Relaxed point defects in HfB2O5 (P21/c)

Each is one defect in a periodic cell, named by the atoms that it adds and removes. Nearby atoms may have rearranged, and its site needn't be the most stable one. Unless it was free, the lattice is the bulk crystal's, which may come from another functional.

One interstitial Na atom (B32Hf16NaO80, charge +1), loosely relaxed in r2SCAN:
129
Lattice="8.7693 -6.9064 0.0035 -8.7693 -6.9064 -0.0035 0.1154 -6.9064 -8.9687" pbc="T T T"
Na 0.121 -13.818 -8.961
O 1.128 -17.939 -8.662
O 1.111 -11.064 -8.69
O -3.257 -11.038 -8.685
O 5.512 -11.031 -8.667
O -2.752 -15.351 -8.457
O 6.019 -15.36 -8.46
O 1.633 -8.461 -8.459
O 1.639 -15.344 -8.448
B -6.58 -11.949 -8.276
B -2.214 -11.945 -8.275
B 2.206 -11.928 -8.277
B 6.567 -11.944 -8.275
O -7.222 -13.097 -7.614
O -2.848 -13.096 -7.604
O 1.574 -13.088 -7.566
O 5.935 -13.093 -7.602
B 6.521 -14.42 -7.467
B 2.135 -7.518 -7.463
Hf 0.103 -16.557 -7.384
B -2.282 -14.425 -7.43
B 2.166 -14.43 -7.416
Hf -4.269 -9.601 -7.428
Hf 0.096 -9.601 -7.437
Hf 4.479 -9.595 -7.427
O -0.831 -7.546 -7.355
O -0.859 -14.454 -7.261
O 3.568 -14.451 -7.329
O -5.219 -14.449 -7.346
O -1.234 -18.336 -7.241
O -5.615 -11.438 -7.243
O -1.235 -11.444 -7.249
O 3.151 -11.419 -7.246
O -2.985 -14.893 -6.18
O 1.423 -14.893 -6.175
O -2.972 -7.986 -6.197
O 1.412 -7.987 -6.196
O -7.745 -11.005 -6.081
O -3.367 -10.996 -6.092
O 1.013 -10.987 -6.083
O 5.394 -10.991 -6.087
Hf -4.317 -13.049 -6.002
Hf 4.473 -13.043 -5.999
B -6.323 -10.969 -5.972
B -1.954 -10.969 -5.976
B 2.431 -10.962 -5.965
B 6.805 -10.968 -5.961
Hf 0.074 -6.142 -6.029
Hf 0.081 -13.031 -5.922
O -1.369 -16.55 -5.813
O -5.746 -9.641 -5.828
O -1.368 -9.644 -5.834
O 3.021 -9.64 -5.821
B -2.016 -8.5 -5.171
B 2.384 -8.491 -5.163
B -2.008 -15.398 -5.146
B 2.388 -15.402 -5.145
O -5.825 -11.9 -4.972
O -1.451 -11.9 -4.967
O 2.931 -11.905 -4.972
O 7.312 -11.906 -4.975
O 3.443 -14.487 -4.753
O -0.953 -7.58 -4.787
O 3.434 -7.579 -4.753
O -0.949 -14.488 -4.73
O -3.311 -13.152 -4.195
O 1.078 -13.149 -4.162
O -3.32 -6.242 -4.196
O 1.074 -6.241 -4.22
O -7.189 -8.822 -3.973
O -2.805 -8.824 -3.977
O 1.576 -8.83 -3.982
O 5.95 -8.829 -3.977
B -2.261 -12.239 -3.787
B 2.141 -12.229 -3.778
B -2.266 -5.326 -3.804
B 2.133 -5.331 -3.802
O -2.897 -11.09 -3.129
O 1.493 -11.086 -3.113
O 5.869 -11.086 -3.122
O 1.493 -4.179 -3.135
B -6.683 -9.761 -2.987
B -2.305 -9.769 -2.985
B 2.079 -9.761 -2.973
B 6.447 -9.759 -2.977
Hf -4.347 -7.687 -2.95
Hf 0.041 -7.696 -3.027
Hf 0.046 -14.586 -2.92
O -5.271 -9.737 -2.861
O -0.888 -9.743 -2.865
O 3.492 -9.732 -2.857
O 7.87 -9.724 -2.868
Hf 4.443 -7.681 -2.947
O -1.288 -12.743 -2.755
O 3.097 -12.743 -2.752
O -1.3 -5.833 -2.774
O 3.108 -5.836 -2.769
O -3.024 -9.31 -1.703
O 1.36 -9.285 -1.7
O 5.74 -9.29 -1.705
O 0.983 -6.275 -1.689
O 1.358 -2.393 -1.707
O 0.957 -13.185 -1.595
O -3.444 -6.277 -1.619
O 5.343 -6.28 -1.603
Hf 0.019 -4.174 -1.565
B -2.01 -13.209 -1.486
Hf -4.353 -11.132 -1.521
Hf 0.024 -11.131 -1.512
Hf 4.396 -11.127 -1.522
B -6.396 -6.308 -1.483
B -2.043 -6.298 -1.532
B 2.405 -6.303 -1.518
O -1.451 -7.641 -1.385
O -5.812 -7.636 -1.346
O 2.972 -7.632 -1.344
O 7.345 -7.631 -1.335
B -6.443 -8.786 -0.673
B -2.081 -8.801 -0.672
B 2.341 -8.784 -0.674
B 6.705 -8.781 -0.673
O -1.509 -12.267 -0.489
O -5.893 -5.369 -0.489
O -1.513 -5.387 -0.5
O 2.877 -5.376 -0.493
O -5.388 -9.698 -0.28
O -0.984 -9.663 -0.259
O 3.382 -9.693 -0.266
O -1.002 -2.792 -0.288

One interstitial Na atom (B32Hf16NaO80, charge -1), loosely relaxed in r2SCAN:
129
Lattice="8.7693 -6.9064 0.0035 -8.7693 -6.9064 -0.0035 0.1154 -6.9064 -8.9687" pbc="T T T"
O 1.112 -17.993 -8.711
O 1.569 -15.131 -8.657
O -3.212 -11.028 -8.699
O 1.132 -11.019 -8.704
O 5.51 -11.04 -8.704
O -2.796 -15.298 -8.546
O 6.037 -15.281 -8.537
O 1.642 -8.475 -8.483
B -6.601 -12.031 -8.3
B -2.178 -11.956 -8.286
B 2.183 -11.914 -8.282
B 6.55 -11.949 -8.29
O -7.25 -13.143 -7.663
Na 2.253 -16.657 -7.599
O -2.852 -13.084 -7.622
O 5.925 -13.089 -7.619
O 1.531 -13.036 -7.579
B -2.29 -14.415 -7.503
B 2.112 -14.351 -7.537
B 6.548 -14.394 -7.497
B 2.135 -7.544 -7.481
Hf -0.182 -16.477 -7.436
O -5.224 -14.454 -7.361
O -0.879 -14.443 -7.361
O 3.525 -14.436 -7.375
Hf -4.045 -9.588 -7.404
Hf 0.099 -9.596 -7.446
Hf 4.507 -9.602 -7.44
O -0.82 -7.537 -7.366
O 3.147 -11.414 -7.255
O -5.594 -11.546 -7.213
O -1.212 -11.455 -7.246
O 7.492 -11.428 -7.234
O 1.43 -14.938 -6.262
O -2.979 -14.913 -6.223
O -2.938 -7.994 -6.23
O 1.422 -7.99 -6.206
O -7.726 -11.045 -6.074
O -3.324 -11.033 -6.062
O 1.017 -10.986 -6.09
O 5.373 -11.023 -6.074
Hf -4.309 -13.059 -6.028
Hf 0.084 -13.051 -6.014
Hf 4.446 -13.055 -6.031
B -1.914 -10.986 -5.961
B 2.432 -10.957 -5.977
Hf 0.095 -6.134 -6.014
B -6.315 -11.04 -5.882
B 6.775 -10.994 -5.939
O -1.332 -9.657 -5.804
O 3.031 -9.643 -5.816
O -1.395 -16.585 -5.718
O -5.691 -9.708 -5.715
B -2.023 -15.401 -5.153
B 2.395 -15.429 -5.176
B -1.978 -8.503 -5.171
B 2.386 -8.502 -5.172
O -1.414 -11.912 -4.962
O 2.934 -11.905 -4.984
O 7.304 -11.933 -4.972
O -5.81 -11.952 -4.927
O -0.957 -14.488 -4.776
O 3.434 -14.493 -4.781
O -0.94 -7.585 -4.764
O 3.44 -7.584 -4.763
O -3.299 -13.158 -4.205
O 1.075 -13.163 -4.21
O -3.326 -6.26 -4.198
O 1.076 -6.262 -4.174
O -7.208 -8.825 -4.005
O -2.816 -8.837 -4.019
O 1.571 -8.838 -4.004
O 5.942 -8.815 -3.976
B -2.248 -12.242 -3.803
B 2.13 -12.244 -3.81
B -2.271 -5.344 -3.801
B 2.123 -5.343 -3.77
O -2.898 -11.094 -3.145
O 1.484 -11.101 -3.144
O 5.859 -11.09 -3.143
O 1.472 -4.181 -3.147
Hf 0.053 -14.596 -2.968
B -6.704 -9.764 -3.007
B -2.315 -9.766 -3.017
B 2.076 -9.774 -3.011
B 6.454 -9.77 -2.993
Hf -4.333 -7.685 -2.966
Hf 0.054 -7.686 -2.957
Hf 4.449 -7.671 -2.969
O 3.493 -9.751 -2.892
O -5.292 -9.743 -2.887
O -0.901 -9.739 -2.897
O 7.869 -9.745 -2.88
O 3.094 -12.752 -2.775
O -1.281 -12.734 -2.763
O -1.296 -5.829 -2.767
O 3.104 -5.795 -2.744
O -3.059 -9.279 -1.762
O 1.36 -9.292 -1.753
O 5.745 -9.297 -1.726
O 1.35 -2.384 -1.733
O 0.966 -13.206 -1.631
O -3.429 -6.272 -1.619
O 0.962 -6.262 -1.626
O 5.354 -6.286 -1.623
B -2.002 -13.219 -1.503
Hf -4.378 -11.13 -1.545
Hf 0.005 -11.136 -1.54
Hf 4.393 -11.114 -1.519
B -6.389 -6.324 -1.515
B -2.014 -6.305 -1.506
B 2.376 -6.287 -1.502
Hf 0.011 -4.226 -1.536
O -5.801 -7.647 -1.366
O -1.435 -7.638 -1.391
O 2.974 -7.617 -1.442
O 7.362 -7.642 -1.389
B 2.326 -8.715 -0.756
B -6.439 -8.8 -0.698
B -2.103 -8.771 -0.733
B 6.725 -8.776 -0.711
O -1.505 -12.302 -0.487
O -5.885 -5.397 -0.502
O -1.492 -5.398 -0.488
O 2.878 -5.393 -0.473
O -1.063 -9.711 -0.36
O -5.385 -9.714 -0.321
O 3.384 -9.659 -0.313
O -1.007 -2.792 -0.304

One interstitial Na atom (B32Hf16NaO80, atomic moments summing to 0.8 μB), loosely relaxed in r2SCAN:
129
Lattice="8.7693 -6.9064 0.0035 -8.7693 -6.9064 -0.0035 0.1154 -6.9064 -8.9687" pbc="T T T"
Na -4.272 -13.807 -8.96
O 1.124 -17.932 -8.678
O -3.28 -11.049 -8.673
O 1.121 -11.019 -8.672
O 5.51 -11.025 -8.671
O 6.012 -15.355 -8.465
O -2.751 -15.317 -8.467
O 1.621 -15.344 -8.468
O 1.624 -8.431 -8.467
B -6.607 -11.937 -8.274
B -2.187 -11.914 -8.272
B 2.175 -11.93 -8.276
B 6.57 -11.936 -8.274
O -7.242 -13.088 -7.604
O -2.815 -13.077 -7.567
O 1.542 -13.081 -7.612
O 5.929 -13.087 -7.614
B 2.127 -14.409 -7.474
B 6.513 -14.415 -7.466
Hf 0.1 -16.497 -7.427
B -2.223 -14.42 -7.425
O 3.543 -14.439 -7.359
Hf -4.285 -9.591 -7.442
Hf 0.094 -9.585 -7.43
Hf 4.488 -9.635 -7.38
B 2.095 -7.513 -7.433
O -5.256 -14.443 -7.263
O -0.822 -14.444 -7.335
O -0.842 -7.531 -7.346
O -1.236 -18.333 -7.242
O -5.627 -11.437 -7.245
O -1.237 -11.411 -7.24
O 3.142 -11.423 -7.234
O -2.963 -14.881 -6.181
O 1.406 -14.879 -6.199
O -2.978 -7.977 -6.202
O 1.392 -7.985 -6.182
O -7.759 -10.99 -6.089
O -3.376 -10.976 -6.077
O 1.007 -10.982 -6.086
O 5.404 -11.011 -6.068
Hf 0.079 -13.033 -6
Hf 4.457 -13.035 -6.028
B -6.346 -10.959 -5.975
B 2.419 -10.956 -5.958
B 6.823 -10.962 -5.967
B -1.96 -10.95 -5.962
Hf 0.061 -6.132 -6.002
Hf -4.305 -13.022 -5.923
O -1.364 -16.543 -5.814
O -5.761 -9.632 -5.842
O -1.367 -9.628 -5.822
O 3.012 -9.637 -5.785
B -2.001 -15.393 -5.151
B 2.362 -15.395 -5.175
B -2.007 -8.481 -5.167
B 2.371 -8.483 -5.142
O -5.838 -11.881 -4.962
O -1.456 -11.888 -4.966
O 2.924 -11.9 -4.975
O 7.329 -11.895 -4.971
O -0.949 -14.474 -4.759
O 3.423 -14.477 -4.79
O -0.958 -7.567 -4.757
O 3.424 -7.565 -4.729
O -3.311 -13.136 -4.163
O 1.061 -13.139 -4.193
O -3.311 -6.235 -4.222
O 1.071 -6.233 -4.195
O -7.201 -8.818 -3.99
O -2.819 -8.825 -3.994
O 1.553 -8.81 -3.977
O 5.958 -8.807 -3.973
B -2.249 -12.218 -3.777
B 2.113 -12.22 -3.802
B -2.258 -5.317 -3.81
B 2.12 -5.319 -3.784
O 5.869 -11.069 -3.164
O -2.895 -11.073 -3.114
O 1.476 -11.069 -3.139
O 1.48 -4.172 -3.129
Hf 0.029 -14.579 -2.952
B -6.697 -9.756 -2.994
B 6.464 -9.751 -2.99
B -2.31 -9.746 -2.979
B 2.059 -9.744 -2.982
Hf -4.346 -7.682 -3.032
Hf 0.046 -7.666 -2.95
O -5.281 -9.73 -2.877
O -0.898 -9.715 -2.866
O 3.478 -9.694 -2.88
O 7.875 -9.724 -2.862
Hf 4.431 -7.669 -2.92
O -1.293 -12.733 -2.753
O 3.075 -12.731 -2.771
O -1.281 -5.815 -2.769
O 3.091 -5.822 -2.751
O -3.03 -9.268 -1.709
O 1.349 -9.279 -1.71
O 5.739 -9.284 -1.715
O -3.402 -6.263 -1.69
O 1.35 -2.389 -1.711
O 0.935 -13.168 -1.617
Hf 4.398 -11.075 -1.569
O 0.955 -6.268 -1.606
O 5.339 -6.267 -1.589
B -2.014 -13.204 -1.478
Hf -4.365 -11.117 -1.512
Hf 0.008 -11.118 -1.525
B -6.434 -6.285 -1.531
B -1.983 -6.286 -1.518
B 2.369 -6.291 -1.483
Hf 0.014 -4.215 -1.524
O -5.843 -7.629 -1.389
O -1.414 -7.617 -1.351
O 2.954 -7.619 -1.335
O 7.341 -7.626 -1.337
B -6.471 -8.791 -0.682
B -2.05 -8.768 -0.682
B 2.313 -8.77 -0.674
B 6.707 -8.777 -0.674
O -1.507 -12.269 -0.483
O -5.905 -5.389 -0.487
O -1.512 -5.369 -0.484
O 2.87 -5.351 -0.484
O -5.378 -9.657 -0.283
O -1.01 -9.68 -0.274
O 3.372 -9.681 -0.279
O -1.008 -2.782 -0.281
